Relaxed surfaces of OSi2F2C2H4 (Imm2)

Miller indices refer to the conventional cell with roughly a = 3.1 Å, b = 14.8 Å, c = 5.1 Å. A slab's termination, or an adsorbate's site, needn't be the most stable one. Unless it was free, the lattice is the bulk crystal's, which may come from another functional.

A (010) slab (4 C, 4 F, 8 H, 2 O and 4 Si atoms), relaxed in r2SCAN+rVV10:
22
Lattice="3.1246 0 0 0 5.0333 0 0 0 28.063" pbc="T T F"
H 0 2.385 6.862
C 0 2.674 7.919
H 0 3.767 7.958
F 1.562 0.473 8.572
Si 1.562 2.078 8.703
O 1.562 2.428 10.282
Si 1.562 2.077 11.862
F 1.562 0.469 11.982
C 0 2.67 12.646
H 0 3.764 12.593
H 0 2.39 13.706
H 1.562 4.907 14.357
C 1.562 0.154 15.417
H 1.562 1.248 15.47
F 0 2.986 16.081
Si 0 4.593 16.201
O 0 4.944 17.781
Si 0 4.595 19.36
F 0 2.99 19.491
C 1.562 0.157 20.144
H 1.562 1.251 20.105
H 1.562 4.902 21.201

A (051) slab (10 C, 10 F, 20 H, 5 O and 10 Si atoms), relaxed in r2SCAN+rVV10 with the first 32 atoms held:
55
Lattice="3.1246 0 0 1.5623 14.6455 0 0 0 29.9063" pbc="T T F"
H 1.562 1.644 12.011
C 3.125 4.918 11.977
O 1.562 10.251 12.4
H 3.125 5.885 12.49
F 1.562 13.752 12.517
H 3.125 4.136 12.745
F 1.562 7.697 12.848
C 1.562 1.341 13.064
Si 3.125 0.431 13.437
Si 1.562 9.136 13.574
H 1.562 2.254 13.67
H 1.562 5.969 14.586
C 3.125 9.243 14.552
O 1.562 14.575 14.976
F 3.125 3.431 15.092
H 3.125 10.21 15.066
H 3.125 8.46 15.32
F 1.562 12.021 15.423
C 1.562 5.666 15.64
Si 3.125 4.755 16.012
Si 1.562 13.461 16.149
H 1.562 6.578 16.246
C 3.125 13.567 17.127
H 1.562 10.293 17.161
O 3.125 4.254 17.551
H 3.125 14.535 17.641
F 3.125 7.755 17.668
H 3.125 12.785 17.896
F 3.125 1.7 17.999
C 1.562 9.99 18.215
Si 3.125 9.08 18.588
Si 3.125 3.14 18.725
H 3.125 7.484 6.79
F 1.562 4.956 7.339
C 3.125 7.203 7.85
Si 1.562 6.286 8.217
H 3.125 8.129 8.433
H 3.125 11.891 9.396
O 1.562 5.834 9.783
F 1.562 9.368 9.966
F 1.562 3.286 10.379
C 3.125 11.619 10.458
Si 1.562 10.713 10.836
Si 1.562 4.768 10.989
H 3.125 12.554 11.027
H 1.562 10.919 18.801
C 1.562 3.246 19.714
O 3.125 8.608 20.147
H 1.562 4.201 20.248
H 1.562 2.452 20.47
F 3.125 6.083 20.835
Si 3.125 7.58 21.39
C 1.562 7.797 22.366
H 1.562 8.805 22.796
H 1.562 7.093 23.205

A (031) slab (6 C, 6 F, 12 H, 3 O and 6 Si atoms), relaxed in r2SCAN+rVV10 with the first 13 atoms held:
33
Lattice="3.1246 0 0 1.5623 10.6375 0 0 0 25.9727" pbc="T T F"
H 1.562 9.468 10.529
C 1.562 2.015 11.289
C 1.562 8.919 11.478
Si 3.125 7.945 11.619
H 1.562 1.07 11.845
H 1.562 2.83 12.021
H 1.562 9.658 12.287
F 3.125 4.5 12.807
O 3.125 7.087 12.991
Si 3.125 5.721 13.86
F 3.125 10.456 13.951
H 3.125 2.403 14.075
C 1.562 5.588 14.834
F 3.125 3.181 6.827
H 1.562 5.773 6.888
C 1.562 5.249 7.85
Si 3.125 4.272 7.986
H 1.562 6.013 8.633
F 3.125 0.837 9.332
O 3.125 3.46 9.405
Si 3.125 2.118 10.29
F 3.125 6.867 10.438
C 3.125 1.861 15.026
Si 1.562 0.884 15.134
H 1.562 4.637 15.382
H 1.562 6.387 15.584
H 3.125 2.612 15.825
O 1.562 0.051 16.539
F 3.125 8.069 16.634
Si 3.125 9.403 17.511
C 1.562 9.39 18.513
H 1.562 8.511 19.167
H 1.562 10.272 19.163

A (021) slab (10 C, 10 F, 20 H, 5 O and 10 Si atoms), relaxed in r2SCAN+rVV10 with the first 26 atoms held:
55
Lattice="3.1246 0 0 0 18.0542 0 0 0 27.0427" pbc="T T F"
F 1.562 10.691 10.835
H 0 15.85 11.338
H 1.562 17.947 11.307
O 1.562 13.191 11.524
H 1.562 8.386 11.667
H 1.562 1.583 11.826
Si 1.562 11.682 12.107
Si 0 6.679 12.436
C 1.562 7.661 12.489
F 0 3.067 12.924
C 0 11.359 13.037
F 1.562 16.306 13.127
H 1.562 8.226 13.427
H 0 10.324 13.397
O 0 5.567 13.613
H 0 0.762 13.756
H 0 12.014 13.915
Si 0 4.058 14.197
Si 1.562 17.109 14.525
C 0 0.037 14.578
F 1.562 13.498 15.014
C 1.562 3.735 15.126
F 0 8.682 15.217
H 0 0.603 15.517
H 1.562 2.7 15.486
O 1.562 15.998 15.702
F 0 2.914 6.82
H 1.562 5.455 7.344
Si 0 3.778 8.155
C 1.562 4.766 8.196
F 0 0.186 8.786
F 1.562 13.478 8.949
H 1.562 5.377 9.104
O 0 2.732 9.412
H 0 16.001 9.578
Si 0 1.229 9.992
Si 1.562 14.294 10.309
C 0 15.278 10.403
C 1.562 0.928 10.952
F 0 5.863 11.065
H 1.562 11.247 15.716
H 1.562 4.38 16.013
Si 1.562 14.489 16.258
Si 0 9.571 16.534
C 1.562 10.558 16.569
C 0 14.18 17.214
F 0 5.989 17.262
H 1.562 11.166 17.482
H 0 13.148 17.581
O 0 8.554 17.813
H 0 14.832 18.096
Si 0 7.063 18.441
C 1.562 6.812 19.41
H 1.562 5.803 19.835
H 1.562 7.514 20.252
